Relaxed structures: R-3 Y6WO12(10-11) on R-3c Al2O3(0001)

2 cells of Y6WO12(10-11) on 4 of Al2O3(0001), with [10-1-2] along [10-10]; the film is strained by −1.7% and −2.5% in the plane and +2.1% along its normal. The learned potential PET-MAD placed the film on the substrate, for up to three pairs of terminations. DFT then relaxed up to 6 Å on each side of the interface, with the rest of the substrate held and the rest of the film rigid, and the same atoms of each slab alone.

The interface (64 Al, 168 O, 6 W and 36 Y atoms), relaxed in r2SCAN+rVV10:
274
Lattice="0 8.2256 0 -9.4981 0 0 0 0 50.4" pbc="T T F"
Al -4.748 2.742 7.343
Al 0.001 2.742 7.343
Al -7.123 6.855 7.343
Al -2.374 6.855 7.343
O -6.249 0.062 7.536
O -1.5 0.062 7.536
O -8.694 1.268 7.536
O -3.945 1.268 7.536
O -6.427 2.781 7.535
O -1.678 2.781 7.535
O -8.623 4.175 7.536
O -3.874 4.175 7.536
O -6.32 5.381 7.536
O -1.571 5.381 7.536
O -8.802 6.894 7.535
O -4.053 6.894 7.535
Al -7.123 1.37 8.419
Al -2.374 1.37 8.419
Al -4.749 5.483 8.419
Al 0 5.483 8.419
Al -4.749 0 8.682
Al 0 0 8.682
Al -7.123 4.112 8.682
Al -2.374 4.112 8.682
O -7.861 0.089 9.683
O -3.112 0.089 9.683
O -5.646 1.371 9.684
O -0.896 1.371 9.684
O -7.864 2.649 9.682
O -3.115 2.649 9.682
O -5.486 4.202 9.683
O -0.737 4.202 9.683
O -8.02 5.484 9.684
O -3.271 5.484 9.684
O -5.489 6.762 9.682
O -0.74 6.762 9.682
Al -4.749 2.741 10.557
Al 0 2.741 10.557
Al -7.123 6.854 10.557
Al -2.375 6.854 10.557
Al -7.124 1.371 11.014
Al -2.375 1.371 11.014
Al -4.749 5.484 11.014
Al 0 5.484 11.014
O -8.771 1.482 11.86
O -4.022 1.482 11.86
O -6.203 2.742 11.86
O -1.454 2.742 11.86
O -8.771 4.001 11.86
O -4.022 4.001 11.86
O -6.396 5.595 11.86
O -1.647 5.595 11.86
O -8.578 6.855 11.86
O -3.829 6.855 11.86
O -6.396 8.114 11.86
O -1.647 8.114 11.86
Al -4.749 0 12.698
Al 0 0 12.698
Al -7.124 4.113 12.698
Al -2.375 4.113 12.698
Al -4.749 2.742 13.181
Al 0 2.742 13.181
Al -7.124 6.855 13.181
Al -2.375 6.855 13.181
O -8.044 0 14.019
O -3.295 0 14.019
O -5.476 1.26 14.019
O -0.727 1.26 14.019
O -7.851 2.853 14.019
O -3.102 2.853 14.019
O -5.669 4.113 14.019
O -0.92 4.113 14.019
O -7.851 5.372 14.019
O -3.102 5.372 14.019
O -5.476 6.966 14.019
O -0.727 6.966 14.019
Al -7.124 1.371 14.857
Al -2.375 1.371 14.857
Al -4.749 5.484 14.857
Al 0 5.484 14.857
Al -4.749 0 15.339
Al 0 0 15.339
Al -7.124 4.113 15.339
Al -2.375 4.113 15.339
O -6.396 0.111 16.177
O -1.647 0.111 16.177
O -8.578 1.371 16.177
O -3.829 1.371 16.177
O -6.396 2.631 16.177
O -1.647 2.631 16.177
O -8.771 4.224 16.177
O -4.022 4.224 16.177
O -6.203 5.484 16.177
O -1.454 5.484 16.177
O -8.771 6.743 16.177
O -4.022 6.743 16.177
Al -4.749 2.742 17.015
Al 0 2.742 17.015
Al -7.124 6.855 17.015
Al -2.375 6.855 17.015
Al -7.124 1.371 17.498
Al -2.375 1.371 17.498
Al -4.749 5.484 17.498
Al 0 5.484 17.498
O -5.476 1.482 18.336
O -0.727 1.482 18.336
O -8.044 2.742 18.336
O -3.295 2.742 18.336
O -5.476 4.001 18.336
O -0.727 4.001 18.336
O -7.851 5.595 18.336
O -3.102 5.595 18.336
O -5.669 6.855 18.336
O -0.92 6.855 18.336
O -7.851 8.114 18.336
O -3.102 8.114 18.336
Al -7.077 4.119 19.201
Al -2.411 4.145 19.18
Al -4.753 8.22 19.181
Al -0.017 8.197 19.193
Al -9.495 2.752 19.545
Al -4.754 2.711 19.686
Al -7.106 6.872 19.667
Al -2.384 6.862 19.665
O -6.212 0.027 20.45
O -3.941 1.242 20.515
O -6.415 2.854 20.481
O -3.81 4.07 20.502
O -6.432 5.386 20.51
O -1.643 5.351 20.455
O -4.007 6.95 20.492
O -8.765 6.973 20.489
O -1.455 8.216 20.526
O -8.793 1.393 20.622
O -8.662 4.105 20.597
O -1.524 2.791 20.664
Al -0.071 5.536 21.39
Al -7.074 1.371 21.537
Al -4.739 5.497 21.515
Al -2.383 1.29 21.581
Al -2.437 4.072 21.846
Al -4.719 8.205 21.765
Al -7.12 4.198 21.857
Al -9.468 8.182 21.862
Al 0 2.682 22.123
O -5.589 1.308 22.521
O -0.761 4.201 22.648
O -5.538 4.257 22.602
O -3.241 5.43 22.601
O -0.694 6.745 22.599
O -5.423 6.817 22.579
O -7.884 0.074 22.66
O -0.88 1.289 22.709
O -7.846 2.756 22.663
O -3.151 0.036 22.848
O -3.166 2.644 22.753
O -7.923 5.528 22.911
Al -4.937 2.771 23.134
Al -2.331 6.727 23.257
Al -6.94 7.004 23.332
Y -9.427 5.121 24.577
O -5.056 2.408 24.801
O -1.763 6.215 24.819
Y -3.131 1.479 24.913
O -6.386 7.148 25.063
O -1.337 3.125 25.194
O -1.254 0.67 26.04
O -5.992 4.763 25.96
O -8.523 3.675 26.145
O -3.917 7.826 26.098
W -5.162 6.313 26.206
O -8.139 1.188 26.303
W -0.215 2.159 26.277
Y -6.271 2.661 26.578
O -3.613 5.371 26.71
O -9.081 6.334 26.766
Y -1.79 6.812 26.861
O -3.958 2.193 27.004
O -5.736 6.764 27.879
Y -7.787 7.832 27.9
O -0.743 2.59 27.966
Y -2.927 3.731 28.056
Y -8.891 4.671 28.292
Y -4.232 0.552 28.39
O -6.3 1.199 28.426
O -6.875 3.802 28.629
O -1.465 5.305 28.578
O -2.208 7.944 28.72
O -7.928 6.234 29.525
O -3.153 2.104 29.616
O -8.604 0.604 29.701
O -3.86 4.735 29.757
Y -1.138 1.276 29.93
Y -5.905 5.376 29.865
Y -7.23 2.234 30.285
Y -2.481 6.346 30.285
O -9.289 3.43 30.447
O -4.54 7.543 30.447
O -5.816 3.576 31.204
O -1.067 7.689 31.204
Y -3.622 3.183 31.41
Y -8.371 7.296 31.41
O -6.592 0.598 31.824
O -1.843 4.711 31.824
O -1.396 2.137 32.1
O -6.145 6.25 32.1
W -0.299 3.7 32.314
W -5.048 7.812 32.314
O -3.953 1.149 32.53
O -8.702 5.262 32.53
O -8.253 2.689 32.8
O -3.504 6.802 32.8
Y -1.726 0.103 33.216
Y -6.475 4.215 33.216
O -4.28 3.82 33.424
O -9.029 7.933 33.424
O -0.808 3.968 34.181
O -5.557 8.081 34.181
Y -7.617 1.052 34.343
Y -2.867 5.165 34.343
Y -4.239 1.998 34.779
Y -8.988 6.111 34.779
O -6.269 2.689 34.909
O -1.52 6.801 34.909
O -2.212 1.177 35.056
O -6.961 5.29 35.056
O -3.133 3.567 35.944
O -7.882 7.68 35.944
O -8.576 2.055 36.091
O -3.827 6.168 36.091
Y -1.109 2.746 36.222
Y -5.857 6.859 36.222
Y -7.23 3.692 36.657
Y -2.481 7.805 36.657
O -4.54 0.776 36.819
O -9.289 4.888 36.819
O -1.067 0.922 37.576
O -5.816 5.035 37.576
Y -8.371 0.529 37.783
Y -3.622 4.642 37.783
O -6.583 2.056 38.114
O -1.834 6.169 38.114
O -1.401 3.602 38.468
O -6.15 7.715 38.468
W -5.056 1.074 38.654
W -0.307 5.186 38.654
O -3.938 2.596 38.932
O -8.687 6.709 38.932
O -3.525 0.047 39.189
O -8.274 4.16 39.189
Y -1.729 1.564 39.593
Y -6.478 5.677 39.593
O -9.057 1.166 39.797
O -4.308 5.278 39.797
O -5.661 1.357 40.485
O -0.912 5.47 40.485
Y -7.76 2.535 40.83
Y -3.011 6.648 40.83
O -1.554 0.013 41.31
Y -4.2 3.494 41.279
O -6.303 4.126 41.31
Y -8.949 7.607 41.279
O -2.081 2.635 41.548
O -6.83 6.748 41.548
O -7.887 0.928 42.348
O -3.138 5.041 42.348
Y -5.811 0.427 42.431
Y -1.062 4.54 42.431
O -8.648 3.565 42.557
O -3.898 7.678 42.557
Y -2.567 1.027 42.94
Y -7.316 5.14 42.94
O -4.443 2.074 43.051
O -9.192 6.187 43.051

The strained slab of R-3 Y6WO12(10-11) alone (72 O, 6 W and 36 Y atoms), relaxed in r2SCAN+rVV10:
114
Lattice="0 8.2256 0 -9.4981 0 0 0 0 32" pbc="T T F"
O -5.499 2.022 6.836
O -0.75 6.135 6.837
Y -3.582 1.525 7.192
O -1.555 2.882 7.162
Y -8.331 5.638 7.192
O -6.305 6.995 7.163
O -1.375 0.596 8.186
O -6.124 4.709 8.185
W -0.41 2.136 8.336
O -8.668 3.657 8.259
W -5.159 6.249 8.336
O -3.919 7.77 8.259
O -8.315 1.136 8.48
O -3.566 5.249 8.48
Y -6.439 2.562 8.665
Y -1.69 6.675 8.665
O -4.129 2.232 9.112
O -8.878 6.345 9.112
O -0.928 2.608 10.032
O -5.677 6.721 10.032
Y -3.017 3.764 10.159
Y -7.766 7.877 10.159
Y -4.21 0.5 10.515
Y -8.959 4.612 10.515
O -6.285 1.188 10.594
O -1.536 5.301 10.594
O -6.938 3.786 10.795
O -2.189 7.899 10.795
O -3.197 2.106 11.716
O -7.946 6.219 11.716
O -8.625 0.632 11.884
O -3.876 4.745 11.885
Y -1.186 1.248 12.008
Y -5.935 5.36 12.008
Y -7.237 2.239 12.416
Y -2.487 6.351 12.416
O -9.296 3.435 12.578
O -4.547 7.548 12.578
O -5.823 3.581 13.335
O -1.073 7.694 13.335
Y -3.629 3.188 13.542
Y -8.378 7.301 13.542
O -6.598 0.603 13.956
O -1.849 4.716 13.956
O -1.402 2.142 14.232
O -6.152 6.255 14.232
W -0.306 3.705 14.446
W -5.055 7.817 14.446
O -3.96 1.154 14.661
O -8.709 5.267 14.661
O -8.26 2.694 14.931
O -3.511 6.807 14.931
Y -1.733 0.108 15.348
Y -6.482 4.221 15.348
O -4.287 3.825 15.555
O -9.036 7.938 15.555
O -0.814 3.973 16.313
O -5.564 8.086 16.313
Y -7.623 1.057 16.474
Y -2.874 5.17 16.474
Y -4.246 2.003 16.911
Y -8.995 6.116 16.911
O -6.276 2.694 17.04
O -1.527 6.806 17.04
O -2.219 1.182 17.187
O -6.968 5.295 17.187
O -3.14 3.572 18.075
O -7.889 7.685 18.075
O -8.583 2.06 18.223
O -3.833 6.173 18.223
Y -1.115 2.751 18.354
Y -5.864 6.864 18.354
Y -7.237 3.697 18.788
Y -2.487 7.81 18.788
O -4.547 0.781 18.951
O -9.296 4.893 18.951
O -1.073 0.927 19.708
O -5.823 5.04 19.708
Y -8.378 0.534 19.914
Y -3.629 4.647 19.914
O -6.59 2.061 20.245
O -1.841 6.174 20.245
O -1.407 3.607 20.599
O -6.156 7.72 20.599
W -5.062 1.079 20.785
W -0.313 5.191 20.785
O -3.945 2.601 21.064
O -8.694 6.714 21.064
O -3.531 0.052 21.32
O -8.281 4.165 21.32
Y -1.736 1.569 21.725
Y -6.485 5.682 21.725
O -9.064 1.171 21.928
O -4.315 5.283 21.928
O -5.668 1.362 22.617
O -0.918 5.475 22.617
Y -7.766 2.54 22.962
Y -3.017 6.653 22.962
O -1.561 0.018 23.442
Y -4.207 3.499 23.41
O -6.31 4.131 23.442
Y -8.956 7.612 23.41
O -2.088 2.64 23.679
O -6.837 6.753 23.679
O -7.894 0.933 24.479
O -3.145 5.046 24.479
Y -5.818 0.432 24.562
Y -1.069 4.545 24.562
O -8.654 3.57 24.688
O -3.905 7.683 24.688
Y -2.574 1.032 25.071
Y -7.323 5.145 25.071
O -4.45 2.079 25.183
O -9.199 6.192 25.183
